Relaxed point defects in K4SbBi3O12 (R3)

Each is one defect in a periodic cell, named by the atoms that it adds and removes. Nearby atoms may have rearranged, and its site needn't be the most stable one. Unless it was free, the lattice is the bulk crystal's, which may come from another functional.

O in place of one Bi atom (Bi8K12O37Sb3, charge +1), loosely relaxed in r2SCAN:
60
Lattice="-7.0246 -4.0557 -5.7341 -7.0246 4.0557 5.7341 0 8.1114 -5.7341" pbc="T T T"
O -7.052 1.257 -9.277
O -9.592 5.513 -9.275
O -6.978 -0.991 -7.76
O -5.148 2.53 -7.784
Sb -5.971 0.746 -7.66
O -9.333 3.376 -7.57
Bi -3.543 3.386 -6.7
K -7.11 4.559 -6.707
O -4.586 5.185 -6.565
Bi -9.359 1.479 -6.542
O -7.299 1.554 -6.371
O -9.477 6.019 -6.4
O -5.041 -0.028 -6.088
O -11.639 4.44 -6.087
O -4.103 7.814 -6.059
O -2.025 4.317 -5.495
O -9.287 -0.265 -5.215
K -6.918 -1.595 -4.864
O -4.433 2.666 -4.889
Bi -5.886 8.314 -4.943
Bi -11.681 2.761 -4.776
O -9.549 2.619 -4.706
K -12.039 6.707 -4.736
O -6.874 6.586 -4.575
K -2.132 6.887 -4.539
Bi -1.108 3.496 -3.782
K -9.068 5.287 -3.756
K -6.961 1.42 -3.715
K -4.863 5.12 -3.677
O -4.537 -2.46 -3.638
O -11.549 4.113 -3.174
O -4.783 7.82 -3.177
O -4.504 0.317 -3.15
O -9.524 7.695 -2.797
O -2.614 4.391 -2.549
O -9.227 -0.162 -2.188
O -4.747 10.527 -2.174
Sb -4.383 -1.3 -1.972
Sb -3.639 8.868 -2.004
O -6.42 -0.961 -1.834
K -10.413 2.249 -1.693
K -7.048 7.95 -1.66
K -3.341 2.034 -1.424
O -6.617 0.355 -1.286
O -9.123 -0.618 -0.884
O -9.498 5.579 -0.888
O -4.452 5.506 -0.722
K -6.961 4.15 -0.091
O -10.111 0.162 -0.024
O -5.114 2.261 0.547
O -9.356 3.066 0.56
O -6.692 6.683 0.665
Bi -10.489 4.827 0.847
O -7.394 1.44 1.741
Bi -9.447 1.355 1.806
Bi -3.766 3.186 1.85
O -4.813 4.979 2.144
O -8.92 5.606 2.084
K -7.099 3.908 3.209
O -9.45 2.564 3.548

O in place of one Bi atom (Bi8K12O37Sb3, charge +3, atomic moments summing to 1.7 μB), loosely relaxed in r2SCAN:
60
Lattice="-7.0246 -4.0557 -5.7341 -7.0246 4.0557 5.7341 0 8.1114 -5.7341" pbc="T T T"
O -9.534 5.5 -9.344
O -4.498 5.542 -9.227
O -11.476 6.619 -7.814
O -6.6 6.591 -7.759
Sb -10.511 4.857 -7.714
Sb -4.665 6.731 -7.618
O -2.66 6.676 -7.643
K -7.119 4.046 -6.889
O -7.198 1.345 -6.664
Bi -3.742 3.361 -6.682
O -9.168 5.686 -6.451
O -4.708 5.147 -6.359
O -11.542 4.462 -6.043
O -9.287 -0.407 -5.51
O -9.336 2.572 -5.06
O -4.869 2.591 -5.019
K -11.862 6.971 -5.025
Bi -3.842 0.77 -4.859
Bi -11.399 2.727 -4.854
K -2.232 7.12 -4.88
O -2.592 4.37 -4.774
O -7.095 7.063 -4.808
K -7.02 -1.574 -4.607
Bi -10.478 -0.718 -3.817
K -7.137 1.683 -3.769
K -9.144 5.441 -3.756
K -5.123 5.486 -3.664
O -11.578 1.071 -3.56
O -2.803 3.84 -3.589
Bi -9.389 9.494 -3.62
O -11.367 3.979 -3.153
O -4.822 0.271 -3.138
O -4.928 8.065 -3.103
O -8.931 0.145 -2.654
O -9.308 7.769 -2.371
O -12.085 6.489 -2.327
O -2.422 7.264 -2.211
Sb -12.809 4.693 -2.022
K -3.329 1.921 -1.506
K -10.129 2.202 -1.513
K -6.968 8.28 -1.244
Bi -2.355 5.39 -1.095
Bi -8.146 -0.607 -0.876
O -4.608 5.549 -0.792
O -7.11 1.252 -0.747
O -9.715 5.588 -0.699
O -12.084 3.75 -0.453
O -4.477 -0.198 -0.34
K -6.962 4.133 -0.202
O -9.694 0.3 0.362
O -4.98 2.576 0.655
O -9.299 3.232 0.864
Bi -5.915 0.736 0.95
O -6.68 6.706 0.976
O -8.92 4.434 1.723
O -6.951 8.868 1.949
O -7.336 7.426 1.98
O -7.341 1.665 2.276
K -6.756 4.068 3.259
O -6.916 6.989 3.321

O in place of one Bi atom (Bi8K12O37Sb3, charge -1, atomic moments summing to 1.7 μB), loosely relaxed in r2SCAN:
60
Lattice="-7.0246 -4.0557 -5.7341 -7.0246 4.0557 5.7341 0 8.1114 -5.7341" pbc="T T T"
O -7.039 1.157 -9.377
O -9.357 5.526 -9.166
O -6.662 6.483 -7.939
O -11.385 6.622 -7.678
Sb -10.367 4.899 -7.544
K -7.073 4.012 -7.189
Bi -3.562 3.365 -6.724
O -4.662 5.112 -6.574
O -7.38 1.397 -6.509
Bi -7.772 7.461 -6.369
O -9.082 5.624 -6.311
K -2.414 7.035 -4.966
K -6.964 -1.447 -4.852
Bi -3.565 0.757 -4.894
O -9.592 2.49 -4.9
O -4.536 2.673 -4.938
K -11.657 6.849 -4.827
O -7.128 6.619 -4.647
O -5.429 9.063 -4.186
Bi -1.18 3.431 -3.869
K -4.931 5.461 -3.91
K -7.02 1.714 -3.792
Bi -10.289 -0.675 -3.58
O -2.098 1.577 -3.556
K -9.142 5.166 -3.646
O -4.852 0.217 -3.347
O -4.685 8.204 -3.338
O -11.538 3.912 -3.222
O -2.744 4.292 -2.696
O -9.503 7.709 -2.728
O -8.813 0.224 -2.482
O -12.102 6.442 -2.177
Sb -4.716 -1.386 -2.096
O -2.729 -1.297 -2.068
O -2.542 7.182 -2.147
Sb -12.991 4.698 -2.035
K -6.962 7.79 -1.834
K -10.588 2.009 -1.457
K -3.972 2.069 -1.539
O -6.678 1.127 -1.017
Bi -2.447 5.386 -0.96
O -4.586 5.401 -0.847
O -9.54 5.581 -0.839
O -4.792 -0.25 -0.554
O -12.091 3.981 -0.457
O -4.641 8.41 -0.432
O -9.476 0.309 0.248
O -2.442 3.578 0.237
K -6.833 3.668 0.164
O -9.049 8.375 0.179
O -9.401 3.142 0.608
O -6.76 6.49 0.643
Bi -4.702 6.69 0.858
O -4.784 2.043 1.031
O -11.521 1.493 2.025
Bi -9.353 1.481 1.977
O -4.755 4.882 2.086
O -7.407 1.861 2.369
K -7.125 4.233 3.382
O -7.005 7.036 3.599

O in place of one Bi atom (Bi8K12O37Sb3, charge -3), loosely relaxed in r2SCAN:
60
Lattice="-7.0246 -4.0557 -5.7341 -7.0246 4.0557 5.7341 0 8.1114 -5.7341" pbc="T T T"
O -7.057 1.255 -9.307
O -9.463 5.468 -9.09
O -6.94 -0.977 -7.772
O -5.133 2.531 -7.84
Sb -5.949 0.758 -7.691
K -7.246 4.508 -7.055
Bi -3.537 3.412 -6.744
O -4.637 5.144 -6.58
Bi -9.36 1.366 -6.518
O -7.271 1.527 -6.386
O -9.556 5.26 -6.132
O -2.002 4.332 -5.512
O -9.218 -0.347 -5.223
K -6.821 -1.647 -4.974
Bi -5.993 8.57 -4.989
O -4.412 2.717 -4.919
K -11.718 6.555 -4.858
O -9.566 2.524 -4.704
K -2.222 7.018 -4.749
O -6.9 6.788 -4.553
Bi -1.121 3.49 -3.777
K -8.894 5.239 -3.778
K -4.758 5.344 -3.802
Bi -10.584 -0.833 -3.608
O -7.357 9.598 -3.584
K -7.041 1.163 -3.457
O -2.002 1.611 -3.506
O -11.734 1.006 -3.413
O -4.567 0.331 -3.219
O -11.547 4.141 -3.233
O -4.778 7.981 -3.25
O -9.542 7.666 -2.826
O -2.636 4.262 -2.531
O -6.469 -1.349 -2.353
O -9.123 0.204 -2.242
Sb -4.608 -1.352 -2.081
O -2.516 7.065 -2.075
O -4.622 10.549 -1.937
K -7.079 7.574 -1.77
Sb -3.605 8.771 -1.846
K -10.171 2.491 -1.701
K -3.758 2.143 -1.438
O -9.067 -0.384 -0.962
O -9.464 5.616 -0.874
O -6.803 1.477 -0.834
O -4.472 5.316 -0.649
O -4.97 8.2 -0.471
O -4.338 -0.279 -0.439
O -11.981 4.051 -0.419
K -6.836 3.995 -0.187
O -9.968 0.3 -0.078
O -9.234 3.211 0.644
O -4.97 2.434 0.845
O -6.764 6.47 0.785
Bi -10.472 4.875 0.872
Bi -4.688 6.72 0.974
Bi -9.389 1.406 1.812
O -11.487 1.537 1.946
K -7.05 3.967 3.108
O -9.621 2.589 3.579

O in place of one Bi atom (Bi8K12O37Sb3, charge +2, atomic moments summing to 0.9 μB), loosely relaxed in r2SCAN:
60
Lattice="-7.0246 -4.0557 -5.7341 -7.0246 4.0557 5.7341 0 8.1114 -5.7341" pbc="T T T"
O -7.054 1.243 -9.257
O -6.981 -1 -7.758
O -5.143 2.533 -7.766
Sb -5.964 0.739 -7.644
O -9.318 3.385 -7.572
Bi -3.527 3.358 -6.677
K -7.048 4.43 -6.743
Bi -9.379 1.481 -6.545
O -4.563 5.194 -6.535
O -9.333 6.068 -6.498
O -7.316 1.553 -6.386
O -4.129 7.83 -6.075
O -5.076 -0.024 -6.043
O -11.559 4.501 -6.033
O -2.052 4.323 -5.466
O -9.298 -0.278 -5.228
K -6.94 -1.622 -4.91
O -4.445 2.655 -4.868
Bi -5.828 8.339 -4.857
Bi -11.668 2.774 -4.778
O -6.857 6.636 -4.765
O -9.541 2.611 -4.705
K -12.127 6.742 -4.702
K -2.144 6.865 -4.519
K -6.951 1.488 -3.791
Bi -1.119 3.486 -3.777
K -9.095 5.308 -3.795
O -4.526 -2.466 -3.592
K -4.921 5.096 -3.634
O -2.613 9.542 -3.573
O -4.489 0.296 -3.086
O -11.542 4.093 -3.143
O -4.814 7.779 -3.106
O -9.466 7.7 -2.753
O -2.628 4.391 -2.55
O -9.269 -0.138 -2.2
O -4.744 10.496 -2.195
Sb -4.274 -1.339 -1.953
O -6.443 -0.866 -2.049
Sb -3.628 8.85 -1.993
K -10.518 2.196 -1.636
K -7.046 8.259 -1.537
K -3.23 2.013 -1.398
O -6.76 0.215 -1.327
O -9.107 -0.652 -0.926
O -9.511 5.552 -0.875
O -4.462 5.538 -0.734
K -6.989 4.196 -0.078
O -10.175 0.116 0.049
O -5.102 2.222 0.51
O -9.378 3.05 0.579
O -6.681 6.736 0.65
Bi -10.5 4.82 0.861
O -7.385 1.458 1.681
Bi -9.434 1.31 1.778
Bi -3.764 3.196 1.839
O -4.838 4.96 2.118
O -8.911 5.588 2.074
K -7.086 3.957 3.227
O -9.374 2.521 3.556

O in place of one Bi atom (Bi8K12O37Sb3, charge +4, atomic moments summing to 0.8 μB), loosely relaxed in r2SCAN:
60
Lattice="-7.0246 -4.0557 -5.7341 -7.0246 4.0557 5.7341 0 8.1114 -5.7341" pbc="T T T"
O -9.531 5.481 -9.376
O -4.481 5.478 -9.209
O -6.568 6.554 -7.759
Sb -10.513 4.848 -7.741
O -2.629 6.706 -7.71
Sb -4.634 6.714 -7.64
Bi -3.791 3.325 -6.802
K -7.104 4.072 -6.846
O -7.296 1.357 -6.728
O -9.167 5.672 -6.492
O -4.583 5.147 -6.32
O -11.54 4.453 -6.061
O -4.46 7.862 -6.078
K -11.871 6.992 -5.072
O -9.348 2.617 -4.973
O -4.764 2.668 -4.996
Bi -3.841 0.784 -4.894
K -2.222 7.083 -4.882
Bi -11.437 2.75 -4.833
O -7.101 7.058 -4.838
K -7.023 -1.574 -4.602
O -2.692 4.538 -4.052
Bi -10.482 -0.729 -3.848
K -9.134 5.417 -3.799
K -7.077 1.719 -3.7
Bi -9.37 9.497 -3.673
O -11.607 1.056 -3.597
K -5.222 5.451 -3.646
O -4.806 0.246 -3.177
O -11.401 3.994 -3.151
O -4.912 8.039 -3.122
O -2.758 4.046 -2.839
O -8.917 0.127 -2.712
O -12.203 6.499 -2.362
O -9.303 7.764 -2.41
O -2.402 7.216 -2.188
Sb -12.887 4.683 -2.069
O -4.454 10.663 -2.115
K -3.142 1.745 -1.468
K -10.162 2.187 -1.545
K -6.968 8.324 -1.287
Bi -2.38 5.469 -0.998
Bi -8.136 -0.617 -0.913
O -7.082 1.227 -0.795
O -9.739 5.599 -0.765
O -4.53 5.557 -0.796
O -12.15 3.814 -0.476
K -6.925 4.083 -0.244
O -2.276 3.698 0.144
O -9.684 0.293 0.319
O -4.931 2.54 0.598
O -9.315 3.231 0.797
Bi -5.896 0.711 0.915
O -6.716 6.693 0.912
O -8.908 4.438 1.637
O -7.382 7.411 1.911
O -6.98 8.846 1.878
O -7.323 1.671 2.214
K -6.785 4.054 3.244
O -6.959 6.976 3.257

O in place of one Bi atom (Bi8K12O37Sb3, charge -2, atomic moments summing to 0.9 μB), loosely relaxed in r2SCAN:
60
Lattice="-7.0246 -4.0557 -5.7341 -7.0246 4.0557 5.7341 0 8.1114 -5.7341" pbc="T T T"
O -7.042 1.245 -9.294
O -9.498 5.479 -9.114
O -6.945 -0.976 -7.777
O -5.112 2.514 -7.831
Sb -5.933 0.746 -7.676
O -9.491 3.111 -7.742
K -7.18 4.444 -7.005
O -4.613 5.127 -6.567
Bi -9.359 1.394 -6.512
O -7.273 1.528 -6.386
O -9.548 5.447 -6.224
O -9.215 -0.302 -5.192
K -6.835 -1.676 -4.966
Bi -6.04 8.554 -5.046
O -4.409 2.698 -4.911
K -11.82 6.627 -4.838
K -2.241 6.986 -4.754
O -9.54 2.633 -4.747
Bi -11.69 2.667 -4.745
O -6.939 6.777 -4.588
Bi -1.127 3.49 -3.778
K -4.811 5.296 -3.824
K -8.933 5.262 -3.741
O -7.369 9.58 -3.602
K -7.066 1.119 -3.468
O -1.997 1.615 -3.514
O -11.703 1.017 -3.394
O -4.824 7.941 -3.285
O -4.573 0.308 -3.219
O -11.528 4.128 -3.222
O -9.518 7.661 -2.801
O -2.635 4.321 -2.536
O -6.464 -1.406 -2.34
O -9.145 0.11 -2.204
Sb -4.604 -1.371 -2.075
Sb -3.667 8.763 -1.952
O -4.635 10.534 -1.97
K -10.12 2.457 -1.68
K -7.049 7.614 -1.735
K -3.785 2.161 -1.468
Bi -10.545 7.444 -0.991
O -9.021 -0.424 -0.919
O -6.823 1.497 -0.875
O -9.451 5.588 -0.865
O -4.464 5.351 -0.648
O -4.353 -0.276 -0.445
O -11.981 4.024 -0.412
O -4.839 8.267 -0.432
K -6.871 4.02 -0.206
O -9.955 0.246 -0.054
O -9.009 8.379 0.222
O -9.234 3.185 0.668
O -4.999 2.435 0.834
O -6.729 6.51 0.773
Bi -10.473 4.856 0.876
Bi -9.394 1.395 1.842
O -11.473 1.504 1.944
Bi -3.589 3.242 2.085
K -7.059 3.964 3.095
O -9.619 2.583 3.594

O in place of one Sb atom (Bi9K12O37Sb2, charge +1), relaxed in r2SCAN:
60
Lattice="-7.0246 -4.0557 -5.7341 -7.0246 4.0557 5.7341 0 8.1114 -5.7341" pbc="T T T"
O -4.602 5.514 -9.397
K -7.04 3.781 -7.853
O -6.61 6.56 -7.905
O -2.685 6.512 -7.766
Sb -4.676 6.624 -7.708
O -5.926 0.031 -6.884
Bi -8.152 7.378 -6.694
Bi -3.507 3.291 -6.62
O -4.857 4.884 -6.635
O -9.09 5.519 -6.57
Bi -9.41 1.519 -6.495
O -7.468 1.79 -6.245
O -11.621 4.444 -6.059
O -4.5 7.724 -6.078
O -2.248 4.337 -5.408
O -4.617 2.445 -5.002
K -2.177 7.089 -4.963
K -11.897 6.825 -4.923
O -7.085 6.934 -4.907
Bi -5.957 8.737 -4.819
K -7.133 -1.512 -4.743
Bi -11.713 2.763 -4.732
Bi -3.345 0.79 -4.634
O -9.631 2.684 -4.62
O -0.144 5.541 -4.093
K -8.83 5.209 -3.929
K -4.721 5.426 -3.826
Bi -9.512 9.407 -3.83
K -6.96 1.645 -3.701
Bi -1.071 3.794 -3.735
O -2.647 9.515 -3.649
O -7.467 9.575 -3.552
O -11.749 1.029 -3.433
O -1.916 1.78 -3.442
O -4.676 0.208 -3.137
O -5.025 8.012 -3.106
O -11.189 4.321 -2.991
O -8.921 0.071 -2.71
O -9.628 7.525 -2.75
O -2.618 4.316 -2.464
O -11.938 5.267 -2.487
O -2.614 7.169 -2.182
O -13.483 3.113 -1.968
Sb -3.564 8.857 -1.983
O -4.505 10.633 -2.012
K -9.967 2.257 -1.664
K -3.674 2.084 -1.401
K -7.074 8.322 -1.302
O -7.086 1.137 -0.816
O -9.488 5.492 -0.728
O -4.515 5.52 -0.654
O -11.961 3.522 -0.421
K -6.957 4.191 -0.269
O -9.748 0.188 0.163
O -2.414 3.702 0.299
O -5.148 2.551 0.766
O -9.282 3.129 0.793
O -6.758 6.652 0.86
Bi -3.572 3.342 1.983
K -7.026 3.971 3.076

O in place of one Sb atom (Bi9K12O37Sb2, charge +3, atomic moments summing to 1.7 μB), loosely relaxed in r2SCAN:
60
Lattice="-7.0246 -4.0557 -5.7341 -7.0246 4.0557 5.7341 0 8.1114 -5.7341" pbc="T T T"
O -4.549 5.47 -9.288
O -6.558 6.544 -7.798
O -2.631 6.639 -7.791
Sb -10.503 4.791 -7.698
Sb -4.622 6.673 -7.674
K -6.939 3.92 -7.458
Bi -8.112 7.404 -6.641
Bi -9.235 1.432 -6.537
Bi -3.388 3.382 -6.528
O -4.65 5.012 -6.454
O -9.069 5.549 -6.529
O -7.276 1.57 -6.27
O -4.44 7.82 -6.089
O -11.574 4.427 -5.988
O -1.927 4.271 -5.361
K -12.071 7.313 -5.338
O -4.495 2.56 -4.892
O -7.075 6.949 -4.828
K -2.255 7.003 -4.841
Bi -5.902 8.725 -4.792
Bi -3.454 0.714 -4.701
O -9.585 2.654 -4.671
K -7.174 -1.583 -4.607
K -9.268 5.377 -3.913
Bi -9.458 9.441 -3.789
K -6.969 1.697 -3.654
Bi -1.068 3.416 -3.667
K -4.9 5.344 -3.701
O -13.914 5.389 -3.7
O -2.55 9.491 -3.611
O -11.72 1.028 -3.515
O -12.585 5.159 -3.331
O -4.761 0.192 -3.195
O -4.889 7.963 -3.105
O -11.996 6.246 -2.898
O -8.918 0.068 -2.68
O -2.507 4.35 -2.581
O -9.403 7.66 -2.572
O -2.459 7.174 -2.082
O -4.483 10.593 -2.035
O -13.827 2.718 -1.87
K -10.011 2.253 -1.726
K -3.752 2.131 -1.483
O -12.975 3.739 -1.366
K -6.968 8.186 -1.444
O -7.044 1.144 -0.79
O -9.694 5.422 -0.842
O -4.398 5.397 -0.845
O -12.162 3.256 -0.437
K -7.03 4.018 -0.21
O -9.704 0.184 0.228
O -2.375 3.658 0.267
O -9.392 3.076 0.69
O -5.078 2.533 0.777
O -6.683 6.631 0.781
Bi -4.607 6.622 0.767
Bi -3.506 3.28 1.975
O -7.406 1.547 2.154
O -8.951 5.588 2.244
K -6.997 3.929 3.177

O in place of one Sb atom (Bi9K12O37Sb2, charge -1, atomic moments summing to 1.7 μB), loosely relaxed in r2SCAN:
60
Lattice="-7.0246 -4.0557 -5.7341 -7.0246 4.0557 5.7341 0 8.1114 -5.7341" pbc="T T T"
O -4.565 5.474 -9.302
O -2.639 6.637 -7.769
K -6.991 3.846 -7.691
Sb -4.648 6.652 -7.669
O -5.956 -0.165 -7.157
Bi -8.175 7.419 -6.683
Bi -9.364 1.455 -6.567
O -9.094 5.548 -6.569
O -4.725 5.057 -6.484
O -7.412 1.648 -6.321
O -2.228 4.19 -5.454
K -2.275 6.909 -4.91
O -7.083 6.977 -4.906
O -4.531 2.511 -4.837
Bi -11.653 2.765 -4.781
K -11.88 6.663 -4.797
K -7.194 -1.721 -4.7
O -9.55 2.631 -4.736
Bi -3.351 0.807 -4.638
K -6.955 1.532 -3.773
Bi -1.046 3.67 -3.783
K -8.99 5.312 -3.83
K -4.826 5.326 -3.78
Bi -9.466 9.42 -3.768
O -2.597 9.518 -3.658
O -11.744 1.012 -3.492
O -1.847 1.675 -3.442
O -11.224 4.129 -3.283
O -4.975 7.991 -3.158
O -4.681 0.189 -3.15
O -8.979 0.129 -2.677
O -2.62 4.306 -2.554
O -9.284 7.69 -2.607
O -11.919 6.391 -2.22
O -2.54 7.175 -2.198
O -6.605 -1.49 -2.148
O -4.499 10.614 -2.063
Sb -3.528 8.844 -2.018
O -13.862 2.873 -1.845
K -10.206 2.294 -1.615
K -3.678 2.116 -1.479
K -7.046 8.437 -1.297
Bi -10.617 7.3 -0.984
O -7.097 1.17 -0.821
O -9.522 5.41 -0.732
O -4.475 5.478 -0.709
O -4.476 -0.258 -0.371
O -4.57 8.453 -0.419
O -12.293 3.477 -0.345
K -7.024 4.136 -0.181
O -9.75 0.179 0.22
O -2.374 3.654 0.285
O -5.091 2.558 0.705
O -9.381 3.082 0.767
O -6.696 6.625 0.753
Bi -5.937 0.661 0.903
O -7.155 9.488 1.627
Bi -3.559 3.345 1.953
O -7.397 1.615 2.124
K -6.972 4.03 3.215

O in place of one Sb atom (Bi9K12O37Sb2, charge -3), loosely relaxed in r2SCAN:
60
Lattice="-7.0246 -4.0557 -5.7341 -7.0246 4.0557 5.7341 0 8.1114 -5.7341" pbc="T T T"
O -9.546 5.466 -9.369
O -4.512 5.56 -9.267
O -7.158 -0.914 -7.673
O -2.58 6.659 -7.698
Sb -4.607 6.724 -7.632
O -6.593 0.42 -7.499
K -6.994 3.955 -7.221
Bi -3.657 3.241 -6.732
Bi -8.155 7.45 -6.639
O -7.279 1.105 -6.48
O -4.703 5.153 -6.452
O -9.083 5.571 -6.524
O -4.427 7.857 -5.996
O -4.987 -0.36 -5.627
O -2.248 4.21 -5.561
O -9.728 8.276 -5.462
O -9.331 -0.401 -5.421
O -9.382 2.528 -4.94
O -4.596 2.601 -4.855
K -2.247 6.85 -4.897
O -7.057 6.943 -4.869
K -6.967 -1.707 -4.829
Bi -3.553 0.702 -4.76
Bi -11.612 2.726 -4.753
K -11.969 6.58 -4.777
Bi -5.892 8.753 -4.781
Bi -10.534 -0.729 -3.754
K -6.871 1.347 -3.821
K -9.175 5.341 -3.75
K -4.913 5.272 -3.85
Bi -9.418 9.473 -3.729
O -1.994 1.664 -3.585
O -11.693 0.965 -3.476
O -7.304 9.634 -3.501
O -11.345 3.996 -3.274
O -4.869 7.934 -3.142
O -4.58 0.313 -2.904
O -2.705 4.343 -2.691
O -8.996 0.185 -2.614
O -9.291 7.724 -2.614
O -12.035 6.641 -2.271
O -2.396 7.194 -2.175
O -6.6 -1.442 -2.135
O -4.461 10.58 -2.055
Sb -3.468 8.834 -2.004
K -3.463 2.047 -1.414
K -10.464 2.311 -1.439
K -7.008 8.268 -1.297
Bi -2.42 5.417 -0.954
O -7.061 1.174 -0.758
O -9.538 5.451 -0.785
O -4.518 5.449 -0.711
O -4.505 8.398 -0.43
K -7.036 4.104 -0.348
O -5.043 2.55 0.719
O -6.662 6.483 0.746
O -9.155 3.121 0.889
O -7.205 9.398 1.407
Bi -8.125 7.632 1.804
K -7.104 4.062 2.938

O in place of one Sb atom (Bi9K12O37Sb2, charge -5), loosely relaxed in r2SCAN:
60
Lattice="-7.0246 -4.0557 -5.7341 -7.0246 4.0557 5.7341 0 8.1114 -5.7341" pbc="T T T"
O -4.492 5.508 -9.2
Sb -10.523 4.877 -7.752
O -6.568 6.598 -7.782
K -6.861 3.82 -7.555
Sb -4.59 6.732 -7.63
O -7.417 1.367 -6.849
O -9.016 5.606 -6.62
O -4.594 5.211 -6.364
O -11.473 4.565 -6.1
O -9.32 -0.385 -5.504
O -5.372 -0.46 -5.378
O -2.057 4.204 -5.438
O -9.69 8.209 -5.438
K -12.1 7.237 -5.016
O -4.589 2.545 -4.916
O -9.55 2.557 -4.913
O -7.031 7.027 -4.887
K -2.511 6.777 -4.824
Bi -3.454 0.707 -4.719
K -7.291 -1.942 -4.481
K -6.986 1.335 -4.207
K -9.713 5.447 -3.782
K -5.095 5.276 -3.723
Bi -9.403 9.467 -3.741
O -11.83 3.884 -3.306
O -4.948 8.033 -3.127
O -4.703 0.264 -3.017
O -2.74 4.502 -2.79
O -8.978 0.161 -2.694
O -9.044 7.816 -2.551
O -11.664 6.75 -2.379
O -2.457 7.316 -2.174
O -2.57 -1.386 -2.024
K -3.595 2.229 -1.673
K -10.479 2.267 -1.656
K -6.976 8.806 -1.226
Bi -2.379 5.487 -1.03
Bi -8.135 -0.631 -0.935
O -9.611 5.325 -0.858
O -4.515 5.484 -0.87
Bi -10.467 7.376 -0.913
O -7.082 1.208 -0.825
O -12.92 2.915 -0.825
O -12.797 1.477 -0.69
O -4.431 -0.123 -0.363
K -7.136 4.238 -0.003
O -6.697 6.771 0.413
O -5.017 2.569 0.574
O -9.41 2.942 0.647
Bi -4.693 6.808 0.8
Bi -5.898 0.716 0.903
O -7.188 9.978 1.246
Bi -3.543 3.382 1.868
O -2.639 1.439 2.028
O -4.798 5.003 2.048
O -7.305 1.758 2.078
O -8.957 5.499 2.138
Bi -7.64 8.114 2.057
K -7.086 4.124 3.294
O -4.472 2.573 3.62

O in place of one Sb atom (Bi9K12O37Sb2, charge +2, atomic moments summing to 2.6 μB), loosely relaxed in r2SCAN:
60
Lattice="-7.0246 -4.0557 -5.7341 -7.0246 4.0557 5.7341 0 8.1114 -5.7341" pbc="T T T"
O -4.532 5.472 -9.296
O -6.556 6.528 -7.794
O -2.618 6.632 -7.778
Sb -10.518 4.786 -7.683
Sb -4.612 6.656 -7.674
K -6.967 3.909 -7.399
Bi -9.267 1.395 -6.571
Bi -8.105 7.401 -6.648
O -4.657 4.989 -6.484
O -9.07 5.554 -6.536
O -7.31 1.498 -6.328
O -4.438 7.786 -6.066
O -11.56 4.443 -5.971
O -2.014 4.221 -5.379
K -12.093 7.404 -5.368
O -4.575 2.488 -4.991
O -7.077 6.936 -4.835
K -2.263 6.95 -4.813
Bi -5.901 8.712 -4.785
Bi -3.494 0.666 -4.738
O -9.609 2.635 -4.685
K -7.178 -1.595 -4.594
K -9.343 5.396 -3.926
Bi -9.445 9.439 -3.785
K -6.978 1.654 -3.715
Bi -1.101 3.418 -3.672
K -4.94 5.335 -3.748
O -13.807 5.681 -3.744
O -2.577 9.479 -3.61
O -11.721 1.01 -3.508
O -2.007 1.526 -3.528
O -4.76 0.176 -3.167
O -12.589 5.399 -3.22
O -4.919 7.957 -3.078
O -11.91 6.511 -2.858
O -8.916 0.057 -2.688
O -2.638 4.367 -2.594
O -9.333 7.674 -2.574
O -2.47 7.179 -2.073
O -4.493 10.591 -2.038
K -10.012 2.253 -1.731
O -13.589 2.622 -1.691
K -3.76 2.101 -1.493
K -6.984 8.337 -1.366
O -12.776 3.625 -1.285
O -9.709 5.37 -0.883
Bi -10.449 7.378 -0.862
O -7.029 1.133 -0.799
O -4.414 5.382 -0.844
K -7.036 4.017 -0.268
O -12.013 3.226 -0.22
O -9.69 0.178 0.224
O -2.382 3.627 0.264
O -9.341 3.06 0.703
O -6.677 6.592 0.693
O -5.085 2.521 0.768
Bi -4.634 6.614 0.762
Bi -3.518 3.279 1.969
O -7.389 1.547 2.148
K -7.046 3.964 3.096

O in place of one Sb atom (Bi9K12O37Sb2, charge +4, atomic moments summing to 0.9 μB), loosely relaxed in r2SCAN:
60
Lattice="-7.0246 -4.0557 -5.7341 -7.0246 4.0557 5.7341 0 8.1114 -5.7341" pbc="T T T"
O -9.543 5.423 -9.329
O -4.557 5.486 -9.295
O -9.417 3.088 -7.799
O -6.56 6.556 -7.785
Sb -10.476 4.771 -7.687
Sb -4.619 6.691 -7.683
O -6.907 -1.139 -7.488
K -6.907 3.92 -7.438
O -6.11 -0.107 -7.042
Bi -9.264 1.373 -6.582
Bi -3.398 3.403 -6.562
Bi -8.118 7.403 -6.623
O -4.651 5.032 -6.456
O -9.063 5.534 -6.507
O -7.197 1.405 -6.338
O -5.328 -0.541 -6.08
O -11.571 4.395 -5.983
K -12.047 7.257 -5.322
O -4.48 2.595 -4.896
K -2.27 7.015 -4.871
O -9.518 2.586 -4.762
O -7.068 6.957 -4.813
Bi -5.882 8.729 -4.782
Bi -3.428 0.762 -4.669
K -7.169 -1.744 -4.567
K -9.226 5.343 -3.887
Bi -10.504 -0.785 -3.752
Bi -1.09 3.452 -3.755
Bi -9.462 9.457 -3.789
K -4.948 5.322 -3.729
O -13.911 5.396 -3.689
K -6.986 1.642 -3.626
O -11.692 1.047 -3.512
O -1.908 1.572 -3.448
O -12.577 5.118 -3.367
O -4.757 0.218 -3.195
O -4.83 7.934 -3.116
O -11.974 6.183 -2.893
O -8.935 0.082 -2.661
O -2.52 4.358 -2.64
O -9.442 7.645 -2.617
O -2.629 -1.454 -2.066
O -4.456 10.568 -2.041
K -10.109 2.251 -1.668
K -3.791 2.163 -1.495
K -6.956 8.016 -1.524
O -4.416 5.368 -0.859
O -7.04 1.14 -0.773
O -9.665 5.456 -0.816
O -4.437 -0.263 -0.372
K -7.03 3.986 -0.227
O -9.709 0.21 0.218
O -2.315 3.641 0.253
O -8.931 8.368 0.297
O -9.415 3.101 0.689
O -5.054 2.546 0.791
O -6.663 6.595 0.835
Bi -4.586 6.603 0.756
O -7.398 1.538 2.167
K -6.986 3.912 3.181
